Relaxed structures from a DFT study of interstitial W in Al5W (P6322)

They can include metastable forms and reference structures, such as a clean host or a free molecule. Learned potentials proposed many of the starting structures, and made any amorphous part.

A periodic cell (Al180W37), relaxed in r2SCAN:
217
Lattice="7.3038 -12.6506 0 -7.3038 -12.6506 0 0 0 -17.6674" pbc="T T T"
Al -1.632 -11.231 -17.638
Al 1.421 -16.012 -17.475
Al -2.476 -13.814 -17.32
W -4.775 -14.056 -15.55
W -0.011 -22.47 -15.472
Al 2.426 -21.049 -15.46
Al -0.02 -19.691 -15.467
W -2.448 -18.317 -15.453
W 2.422 -18.205 -15.549
W -0.019 -14.07 -15.515
W 4.907 -14.051 -15.47
Al 2.429 -12.652 -15.485
Al -7.28 -12.636 -15.478
Al 4.869 -11.255 -15.468
Al -4.89 -11.177 -15.46
Al 0.019 -11.25 -15.475
W 2.431 -9.849 -15.465
Al 0 -8.443 -15.46
Al 2.434 -7.057 -15.462
Al -2.425 -7.012 -15.476
W 0.021 -5.638 -15.456
Al 2.434 -4.258 -15.454
Al -2.367 -4.215 -15.452
Al 0.036 -2.814 -15.471
Al -0.034 -16.892 -15.4
Al -2.421 -15.57 -15.446
Al 2.564 -15.413 -15.364
W -2.438 -9.795 -15.449
Al 4.848 -8.46 -15.442
Al -2.437 -12.483 -15.239
Al -0.811 -23.873 -13.266
Al 1.597 -22.481 -13.252
Al -0.795 -21.082 -13.254
Al 1.615 -19.632 -13.273
Al 4.048 -18.272 -13.274
Al 1.664 -16.855 -13.256
Al -5.665 -15.433 -13.274
Al -0.812 -15.429 -13.252
Al -3.244 -14.093 -13.254
Al 1.619 -14.072 -13.252
Al -5.628 -12.651 -13.281
Al 4.09 -12.653 -13.264
Al 1.625 -11.227 -13.258
Al -0.812 -9.856 -13.257
Al 4.047 -9.866 -13.252
Al -3.221 -8.4 -13.256
Al 1.641 -8.441 -13.254
Al -0.82 -7.012 -13.26
Al 1.623 -5.65 -13.252
Al -0.76 -4.219 -13.252
Al -0.794 -1.417 -13.266
Al -0.832 -18.304 -13.24
Al -3.222 -16.888 -13.236
Al 4.107 -15.433 -13.22
Al -0.746 -12.663 -13.228
Al -3.274 -11.146 -13.197
Al 4.046 -7.026 -13.247
Al 0.005 -22.485 -11.051
W 0.009 -19.672 -11.055
Al 2.445 -18.265 -11.062
W -2.419 -15.46 -11.051
Al -4.858 -14.052 -11.062
Al -7.287 -12.643 -11.055
W -4.865 -11.235 -11.054
W 0.006 -11.241 -11.053
W 4.881 -11.243 -11.058
Al 2.441 -9.838 -11.051
Al 0.008 -8.427 -11.051
W -2.426 -7.017 -11.055
W 2.443 -7.024 -11.054
Al 0.012 -5.621 -11.051
W 0.014 -2.808 -11.059
Al -2.428 -21.084 -11.045
Al 2.439 -21.07 -11.048
Al -2.426 -18.273 -11.041
Al -4.863 -16.861 -11.044
Al 0.009 -16.865 -11.042
W 2.448 -15.459 -11.049
Al 0.015 -14.06 -11.046
Al 4.889 -14.044 -11.048
Al 2.448 -12.65 -11.049
Al -2.424 -12.643 -11.033
Al -2.421 -9.816 -11.038
Al -2.418 -4.221 -11.038
Al -6.467 -14.07 -8.85
Al 3.268 -11.22 -8.853
Al -1.604 -22.506 -8.846
Al 0.795 -21.077 -8.846
Al -1.602 -19.656 -8.842
Al -4.036 -18.288 -8.841
Al 0.835 -18.289 -8.848
Al -1.639 -16.863 -8.84
Al 3.237 -16.867 -8.849
Al -4.033 -15.435 -8.845
Al 0.837 -15.437 -8.845
Al -1.603 -14.073 -8.84
Al 3.272 -14.075 -8.848
Al -4.073 -12.643 -8.845
Al 0.799 -12.646 -8.846
Al 5.672 -12.647 -8.846
Al -6.473 -11.218 -8.846
Al -1.603 -11.22 -8.842
Al -4.038 -9.852 -8.847
Al 0.828 -9.853 -8.849
Al -1.634 -8.423 -8.841
Al 3.232 -8.432 -8.849
Al -4.038 -7.003 -8.846
Al 0.835 -7.009 -8.847
Al -1.599 -5.642 -8.845
Al 0.8 -4.214 -8.849
Al -1.598 -2.787 -8.848
Al 0.009 -16.86 -6.655
Al 2.449 -12.638 -6.66
W 0.005 -22.478 -6.642
Al -2.431 -21.082 -6.644
Al 0.002 -19.66 -6.639
W -2.419 -18.263 -6.624
W 2.438 -18.264 -6.635
Al -4.855 -16.864 -6.647
Al -2.415 -15.453 -6.624
Al 2.444 -15.476 -6.647
W -4.85 -14.055 -6.638
W 0.011 -14.06 -6.638
W 4.876 -14.06 -6.641
Al -7.292 -12.646 -6.641
Al -2.431 -12.646 -6.638
Al -4.858 -11.239 -6.641
Al 0.009 -11.241 -6.641
Al 4.879 -11.243 -6.644
W -2.426 -9.833 -6.642
W 2.439 -9.837 -6.647
Al -4.858 -8.428 -6.647
Al 0.009 -8.433 -6.642
Al -2.428 -7.026 -6.636
Al 2.446 -7.032 -6.643
W 0.015 -5.625 -6.648
Al -2.418 -4.22 -6.648
Al 0.018 -2.805 -6.647
Al 1.608 -22.498 -4.451
Al 1.617 -19.677 -4.457
Al 1.686 -14.068 -4.494
Al -0.802 -12.631 -4.456
Al 1.625 -5.659 -4.455
Al -0.746 -4.216 -4.461
Al -0.813 -23.875 -4.443
Al -0.798 -21.075 -4.447
Al -3.247 -19.662 -4.443
Al -0.809 -18.267 -4.388
Al 1.651 -16.871 -4.402
Al -3.223 -16.846 -4.436
Al 4.073 -15.452 -4.447
Al -5.669 -15.427 -4.436
Al -0.808 -15.446 -4.385
Al -3.239 -14.057 -4.402
Al 4.103 -12.654 -4.44
Al -5.65 -12.646 -4.442
Al -3.248 -11.225 -4.426
Al 1.619 -11.235 -4.441
Al -0.819 -9.858 -4.434
Al 4.047 -9.868 -4.443
Al -3.219 -8.438 -4.432
Al 1.651 -8.442 -4.438
Al -0.823 -7.013 -4.437
Al -3.255 -5.645 -4.442
Al -0.803 -1.425 -4.445
Al 0.116 -13.94 -2.377
W -4.905 -11.204 -2.26
Al 2.425 -4.254 -2.275
Al -2.341 -4.213 -2.31
Al -0.017 -22.478 -2.247
Al 2.43 -21.085 -2.249
W -0.004 -19.717 -2.246
Al -2.448 -18.31 -2.242
Al 2.443 -18.294 -2.233
W 2.52 -15.472 -2.23
W -2.464 -15.433 -2.156
Al 4.904 -14.059 -2.227
Al -4.863 -14.033 -2.216
Al -7.299 -12.65 -2.245
Al -2.435 -12.635 -2.15
Al 2.491 -12.645 -2.225
W 0 -11.235 -2.229
W 4.878 -11.25 -2.224
Al 2.431 -9.852 -2.228
Al -2.438 -9.838 -2.222
Al 4.853 -8.462 -2.249
Al 0.002 -8.444 -2.233
W -2.439 -7.012 -2.211
W 2.436 -7.048 -2.235
Al 0.026 -5.644 -2.239
W 0.033 -2.808 -2.23
W 0.056 -16.815 -2.049
Al -0.589 -14.966 -0.271
Al 3.583 -17.056 -0.095
Al -4.215 -15.593 -0.071
Al 0.697 -23.817 -0.042
Al 0.778 -21.123 -0.04
Al -1.646 -19.772 -0.001
Al 0.793 -18.466 -0.041
Al -1.792 -17.122 -0.026
Al 3.283 -14.108 -0.008
Al 0.776 -12.689 -0.041
Al 5.649 -12.652 -0.015
Al -4.391 -12.441 -0.041
Al 3.243 -11.248 -0.011
Al 0.817 -9.889 -0.012
Al 5.645 -9.867 -0.009
Al -4.054 -9.813 -0.018
Al -1.632 -8.459 -0.015
Al 3.209 -8.473 -0.016
Al -4.032 -7.066 -0.007
Al 0.839 -7.063 -0.009
Al -1.499 -5.712 -0.013
Al 3.203 -5.716 -0.013
Al 0.771 -4.26 -0.017
Al -1.575 -2.79 -0.027
Al 0.776 -1.432 -0.01

A periodic cell (Al180W37), relaxed in r2SCAN:
217
Lattice="7.3038 -12.6506 0 -7.3038 -12.6506 0 0 0 -17.6674" pbc="T T T"
Al -1.645 -19.702 -17.654
Al -6.464 -14.092 -17.661
Al -1.711 -14.05 -17.652
Al 3.184 -11.056 -17.651
Al 3.192 -8.392 -17.663
Al 3.206 -5.659 -17.665
Al 3.207 -16.833 -17.603
Al 6.028 -12.375 -17.483
Al 2.299 -14.34 -17.118
W -0.021 -22.529 -15.489
Al -0.02 -19.718 -15.455
W -2.456 -18.305 -15.461
Al -2.43 -15.501 -15.471
W -4.848 -14.08 -15.463
W 0.048 -14.101 -15.539
W 4.812 -14.044 -15.541
Al -4.839 -11.262 -15.453
Al -0.032 -11.222 -15.457
W -2.442 -9.848 -15.456
Al -4.877 -8.465 -15.461
Al -2.454 -7.039 -15.461
Al 2.405 -7.03 -15.456
W -0.019 -5.633 -15.458
Al -2.411 -4.225 -15.469
Al 2.418 -4.231 -15.459
Al -0.021 -2.82 -15.477
W 2.409 -18.341 -15.45
Al -0.031 -16.935 -15.43
Al -2.429 -12.66 -15.446
Al 2.423 -12.53 -15.362
Al 4.838 -11.226 -15.435
W 2.402 -9.818 -15.443
Al -0.025 -8.423 -15.446
Al 4.837 -8.445 -15.442
Al -7.221 -12.686 -15.348
Al 2.429 -15.718 -15.209
Al -0.805 -21.118 -13.252
Al -3.234 -16.885 -13.257
Al -0.818 -15.463 -13.262
Al -3.251 -14.105 -13.255
Al 6.453 -14.099 -13.257
Al -0.781 -12.681 -13.267
Al -5.705 -9.89 -13.258
Al -3.24 -8.449 -13.252
Al 1.6 -2.809 -13.26
Al 1.597 -19.712 -13.247
Al -0.854 -18.331 -13.242
Al 4.033 -18.306 -13.248
Al 1.593 -16.978 -13.152
Al 4.073 -15.45 -13.209
Al 1.611 -14.105 -13.242
Al -5.625 -12.681 -13.225
Al 4.086 -12.676 -13.245
Al -3.247 -11.238 -13.242
Al 1.588 -11.209 -13.216
Al 6.468 -11.237 -13.242
Al -0.836 -9.864 -13.244
Al 4.022 -9.868 -13.232
Al 1.621 -8.433 -13.241
Al -0.84 -7.022 -13.247
Al 4.024 -7.031 -13.248
Al 1.598 -5.648 -13.249
Al -0.795 -4.238 -13.248
Al -0.009 -14.079 -11.054
W -0.008 -2.827 -11.051
Al -0.01 -22.508 -11.046
W -0.012 -19.698 -11.047
Al -2.451 -18.295 -11.044
Al 2.438 -18.315 -11.022
Al -0.031 -16.888 -11.016
W -2.441 -15.486 -11.049
W 2.422 -15.489 -11.026
Al -4.869 -14.083 -11.043
Al 4.861 -14.071 -11.04
Al -2.438 -12.673 -11.043
Al 2.426 -12.67 -11.032
W -4.875 -11.267 -11.046
W -0.013 -11.267 -11.046
W 4.858 -11.266 -11.041
Al -2.445 -9.857 -11.043
Al 2.423 -9.852 -11.034
Al -4.878 -8.463 -11.042
Al -0.014 -8.451 -11.039
Al 4.861 -8.451 -11.036
W -2.446 -7.05 -11.045
W 2.423 -7.045 -11.046
Al -0.011 -5.642 -11.046
Al -2.446 -4.244 -11.03
Al 2.427 -4.235 -11.05
Al -0.007 -0.023 -11.037
Al 0.783 -4.245 -8.852
Al 0.779 -21.105 -8.84
Al -1.62 -19.681 -8.837
Al 0.819 -18.322 -8.841
Al -1.671 -16.889 -8.84
Al 3.214 -16.889 -8.831
Al -4.056 -15.462 -8.839
Al 0.812 -15.453 -8.844
Al -1.623 -14.094 -8.841
Al 3.248 -14.098 -8.837
Al -4.089 -12.671 -8.839
Al 0.778 -12.668 -8.841
Al 5.647 -12.67 -8.838
Al -6.487 -11.236 -8.844
Al -1.623 -11.245 -8.843
Al 3.248 -11.242 -8.836
Al -4.053 -9.877 -8.84
Al 0.809 -9.877 -8.839
Al 5.683 -9.88 -8.835
Al -1.653 -8.451 -8.839
Al 3.215 -8.451 -8.835
Al -4.052 -7.038 -8.826
Al 0.812 -7.033 -8.842
Al -1.62 -5.665 -8.839
Al 3.244 -5.663 -8.84
Al -1.619 -2.813 -8.842
Al 0.819 -1.447 -8.842
Al -0.01 -16.891 -6.684
Al -7.301 -12.651 -6.662
Al 0.003 -2.852 -6.656
W -0.008 -22.502 -6.628
Al -0.011 -19.699 -6.629
W -2.447 -18.294 -6.633
W 2.417 -18.289 -6.621
Al -2.438 -15.48 -6.632
Al 2.409 -15.488 -6.632
W -4.868 -14.077 -6.629
W -0.003 -14.075 -6.634
W 4.856 -14.084 -6.643
Al -2.443 -12.666 -6.638
Al 2.425 -12.666 -6.646
Al -4.873 -11.257 -6.636
Al -0.016 -11.261 -6.64
Al 4.862 -11.267 -6.624
W -2.442 -9.85 -6.64
W 2.422 -9.856 -6.638
Al -4.88 -8.455 -6.633
Al 4.856 -8.46 -6.635
Al -0.012 -8.448 -6.64
Al -2.445 -7.043 -6.63
Al 2.422 -7.048 -6.635
W -0.007 -5.647 -6.641
Al -2.438 -4.242 -6.642
Al 2.424 -4.244 -6.644
Al 3.998 -15.499 -4.46
Al 1.582 -11.213 -4.458
Al -0.727 -1.445 -4.526
Al 1.6 -22.523 -4.426
Al -0.802 -21.111 -4.42
Al 1.598 -19.681 -4.43
Al -0.855 -18.338 -4.445
Al 4.029 -18.308 -4.428
Al -3.244 -16.883 -4.446
Al 1.635 -16.871 -4.393
Al -5.669 -15.469 -4.436
Al -0.838 -15.451 -4.437
Al -3.248 -14.091 -4.424
Al 1.614 -14.093 -4.439
Al -5.65 -12.657 -4.435
Al -0.799 -12.662 -4.441
Al 4.077 -12.681 -4.432
Al 6.47 -11.261 -4.416
Al -3.258 -11.232 -4.435
Al -0.841 -9.861 -4.439
Al 4.036 -9.899 -4.418
Al -3.242 -8.443 -4.433
Al 1.628 -8.439 -4.436
Al -0.842 -7.015 -4.432
Al 4.022 -7.041 -4.445
Al 1.594 -5.653 -4.432
Al -0.8 -4.228 -4.435
Al 5.072 -14.209 -2.48
W -0.07 -16.955 -2.321
Al 2.319 -12.596 -2.301
Al -0.005 -22.527 -2.215
Al 2.426 -21.093 -2.224
W -0.03 -19.727 -2.209
Al -2.488 -18.332 -2.232
Al 2.428 -18.256 -2.199
W -2.446 -15.472 -2.206
Al -4.86 -14.068 -2.225
Al -0.021 -14.055 -2.238
Al -7.266 -12.67 -2.209
Al -2.446 -12.642 -2.236
W -4.86 -11.252 -2.227
W -0.033 -11.232 -2.232
Al -2.447 -9.832 -2.229
Al 2.399 -9.815 -2.226
Al 4.838 -8.469 -2.237
Al -0.029 -8.425 -2.234
W -2.461 -7.027 -2.216
W 2.423 -7.036 -2.222
Al -0.012 -5.63 -2.221
Al -2.45 -4.251 -2.202
Al 2.425 -4.24 -2.223
W 0.048 -2.84 -2.236
W 2.464 -15.395 -2.124
W 4.854 -11.315 -2.148
Al 4.002 -13.372 -0.566
Al 0.452 -15.643 -0.158
Al 5.677 -15.403 -0.059
Al -1.616 -22.426 -0.025
Al 0.798 -21.086 -0.006
Al 3.246 -19.654 -0.005
Al 0.808 -18.338 -0.017
Al -1.766 -16.972 -0.03
Al -4.078 -15.468 -0.015
Al -4.078 -12.663 -0.011
Al 0.637 -12.534 -0.03
Al -6.344 -11.177 -0.003
Al -1.67 -11.194 -0.016
Al -4.024 -9.834 -0.013
Al 0.769 -9.81 -0.006
Al -1.662 -8.416 -0.005
Al 0.792 -7.005 -0.008
Al -1.63 -5.634 -0.002
Al 0.766 -4.227 -0.005

A periodic cell (Al180W37), relaxed in r2SCAN:
217
Lattice="7.3038 -12.6506 0 -7.3038 -12.6506 0 0 0 -17.6674" pbc="T T T"
Al -1.643 -16.866 -17.661
Al -4.05 -15.44 -17.652
Al -1.606 -14.076 -17.651
Al -4.084 -12.651 -17.651
Al 0.794 -12.647 -17.664
Al -4.046 -9.859 -17.663
Al -1.603 -11.216 -17.648
Al 0.806 -1.421 -17.646
W 0.011 -22.491 -15.462
Al -2.415 -21.101 -15.495
Al 0.009 -19.68 -15.461
W -2.426 -18.278 -15.472
W 2.457 -18.286 -15.481
Al -4.863 -16.874 -15.47
Al 0.019 -16.865 -15.476
Al -2.428 -15.46 -15.455
Al 2.471 -15.438 -15.511
W 0.017 -14.059 -15.46
W 4.894 -14.049 -15.476
Al -2.428 -12.655 -15.454
Al -7.29 -12.642 -15.46
Al 2.453 -12.641 -15.469
Al -4.863 -11.244 -15.454
Al 0.013 -11.249 -15.458
Al 4.884 -11.249 -15.468
W -2.427 -9.848 -15.453
W 2.445 -9.839 -15.463
Al -4.858 -8.437 -15.462
Al 0.007 -8.444 -15.465
Al -2.416 -7.043 -15.472
Al 2.424 -7.032 -15.479
W 0.018 -5.631 -15.468
Al -2.408 -4.225 -15.479
Al 0.015 -2.815 -15.461
W -4.854 -14.055 -15.444
Al 1.81 -16.858 -13.382
Al -0.807 -23.876 -13.256
Al -0.786 -21.085 -13.256
Al 1.626 -19.658 -13.259
Al -0.821 -18.29 -13.255
Al -3.213 -16.842 -13.277
Al -5.678 -15.441 -13.25
Al -0.826 -15.416 -13.284
Al 4.146 -15.435 -13.297
Al 1.645 -14.075 -13.282
Al -0.764 -12.651 -13.25
Al 4.097 -12.674 -13.258
Al -3.251 -11.228 -13.251
Al 1.627 -11.236 -13.259
Al 4.056 -9.884 -13.268
Al 1.639 -8.456 -13.254
Al -3.206 -8.438 -13.261
Al 4.011 -7.097 -13.348
Al -0.788 -7.025 -13.257
Al -3.183 -5.652 -13.283
Al 1.636 -5.651 -13.255
Al -0.75 -4.228 -13.263
Al -0.778 -1.413 -13.26
Al -3.236 -14.095 -13.218
Al -5.644 -12.651 -13.245
Al -5.684 -9.854 -13.249
Al -0.812 -9.867 -13.247
Al -2.642 -18.433 -11.258
Al 0.372 -16.727 -11.347
W 2.591 -15.448 -11.177
Al 2.553 -18.306 -11.089
Al 4.898 -14.049 -11.053
Al 2.479 -12.652 -11.066
Al -2.422 -12.644 -11.064
W 4.883 -11.25 -11.057
Al 4.861 -8.489 -11.053
Al -4.846 -8.441 -11.056
W -2.391 -7.047 -11.058
Al -2.381 -4.219 -11.069
Al 0.003 -22.503 -11.047
W -0.002 -19.682 -11.03
Al -4.871 -16.846 -11.031
Al -4.859 -14.047 -11.026
Al 0.091 -14.046 -11.014
Al -7.299 -12.648 -11.041
W -4.851 -11.25 -11.038
W 0.01 -11.262 -11.036
Al 2.44 -9.856 -11.044
Al -2.422 -9.843 -11.045
Al 0.012 -8.446 -11.035
W 2.418 -7.052 -11.04
Al 0.024 -5.628 -11.041
W 0.029 -2.807 -11.036
W -2.335 -15.538 -10.915
Al -1.036 -17.656 -9.723
Al 0.822 -21.136 -8.855
Al -3.93 -18.232 -8.854
Al 3.191 -16.816 -8.894
Al 5.649 -15.438 -8.852
Al 3.133 -14.123 -8.858
Al -1.607 -13.886 -8.852
Al 0.809 -23.889 -8.831
Al 1.084 -18.395 -8.847
W 0.581 -15.572 -8.848
Al -4.142 -15.347 -8.803
Al 0.816 -12.71 -8.831
Al 5.619 -12.665 -8.842
Al -4.112 -12.614 -8.812
Al 3.235 -11.26 -8.835
Al -1.6 -11.187 -8.827
Al -4.034 -9.854 -8.834
Al 0.833 -9.869 -8.83
Al 5.676 -9.916 -8.831
Al -1.604 -8.423 -8.829
Al 3.208 -8.443 -8.821
Al -3.955 -7.033 -8.838
Al 0.845 -6.99 -8.823
Al -1.597 -5.629 -8.845
Al 0.787 -4.212 -8.819
Al 0.772 -1.399 -8.819
Al -1.623 -19.883 -8.742
Al -1.855 -16.27 -8.14
Al 2.382 -15.454 -6.672
W -0.017 -22.471 -6.63
Al 2.441 -21.068 -6.624
Al -0.001 -19.684 -6.621
W -2.46 -18.312 -6.584
W 2.458 -18.271 -6.617
Al 0.017 -16.958 -6.564
Al 4.847 -16.853 -6.647
W -0.091 -14.094 -6.603
W 4.831 -14.055 -6.64
W -4.962 -13.98 -6.577
Al -2.481 -12.554 -6.593
Al 2.412 -12.646 -6.607
Al 7.254 -12.625 -6.619
Al -0.01 -11.261 -6.624
Al 4.837 -11.253 -6.621
Al -4.905 -11.207 -6.608
W -2.439 -9.817 -6.622
W 2.418 -9.845 -6.614
Al 4.828 -8.472 -6.563
Al 0.005 -8.433 -6.624
Al -2.42 -7.013 -6.623
Al 2.427 -7.014 -6.63
W -0.008 -5.613 -6.621
Al 2.425 -4.212 -6.62
Al -0.032 -2.805 -6.622
Al -2.673 -15.176 -6.281
Al 1.59 -22.48 -4.406
Al -0.806 -21.072 -4.41
Al 1.609 -19.655 -4.41
Al -0.85 -18.308 -4.39
Al 4.051 -18.278 -4.419
Al -3.259 -16.888 -4.356
Al 1.642 -16.859 -4.41
Al -0.858 -15.449 -4.378
Al 4.025 -15.443 -4.435
Al 1.584 -14.082 -4.425
Al 6.463 -14.067 -4.422
Al 4.058 -12.658 -4.412
Al -5.727 -12.604 -4.397
Al -0.824 -12.647 -4.398
Al -3.28 -11.174 -4.391
Al 1.585 -11.227 -4.411
Al 6.453 -11.207 -4.41
Al 4.02 -9.87 -4.395
Al -0.827 -9.847 -4.415
Al -3.23 -8.409 -4.416
Al 1.631 -8.425 -4.418
Al -0.824 -7.005 -4.416
Al 4.023 -7.016 -4.396
Al 1.602 -5.633 -4.414
Al -0.806 -4.21 -4.418
Al 1.588 -2.777 -4.4
Al -3.368 -13.918 -4.243
Al -0.006 -22.485 -2.206
Al 2.431 -21.082 -2.203
W -0.006 -19.677 -2.202
Al -2.441 -18.276 -2.187
Al 2.429 -18.271 -2.21
Al -0.005 -16.868 -2.196
Al 4.863 -16.859 -2.215
W -2.448 -15.451 -2.175
W 2.421 -15.457 -2.22
Al -4.924 -14.053 -2.157
Al 4.857 -14.057 -2.216
Al -0.011 -14.05 -2.199
Al 2.418 -12.648 -2.211
Al 7.277 -12.643 -2.2
W -4.88 -11.24 -2.2
W -0.008 -11.237 -2.2
W 4.856 -11.245 -2.204
Al -2.437 -9.823 -2.2
Al 2.42 -9.837 -2.204
Al -0.004 -8.427 -2.211
Al 4.862 -8.436 -2.202
W -2.439 -7.021 -2.212
W 2.428 -7.025 -2.203
Al -0.007 -5.616 -2.212
Al 2.416 -4.205 -2.194
W -0.017 -2.805 -2.203
Al -2.425 -12.615 -2.144
Al -1.607 -22.512 -0.006
Al 0.796 -21.084 0.001
Al -1.607 -19.661 0
Al 0.825 -18.292 -0.003
Al 3.228 -16.869 -0.016
Al 0.828 -15.438 -0.007
Al 3.264 -14.064 -0.021
Al 5.661 -12.65 -0.004
Al -6.479 -11.223 0.001
Al 3.256 -11.222 -0.005
Al 0.824 -9.855 0.001
Al -1.64 -8.435 -0.002
Al 3.225 -8.433 -0.005
Al -4.042 -7.014 -0.007
Al 0.817 -7.01 -0.009
Al -1.612 -5.641 -0.008
Al 3.256 -5.639 0
Al 0.786 -4.217 0
Al -1.613 -2.792 -0.007
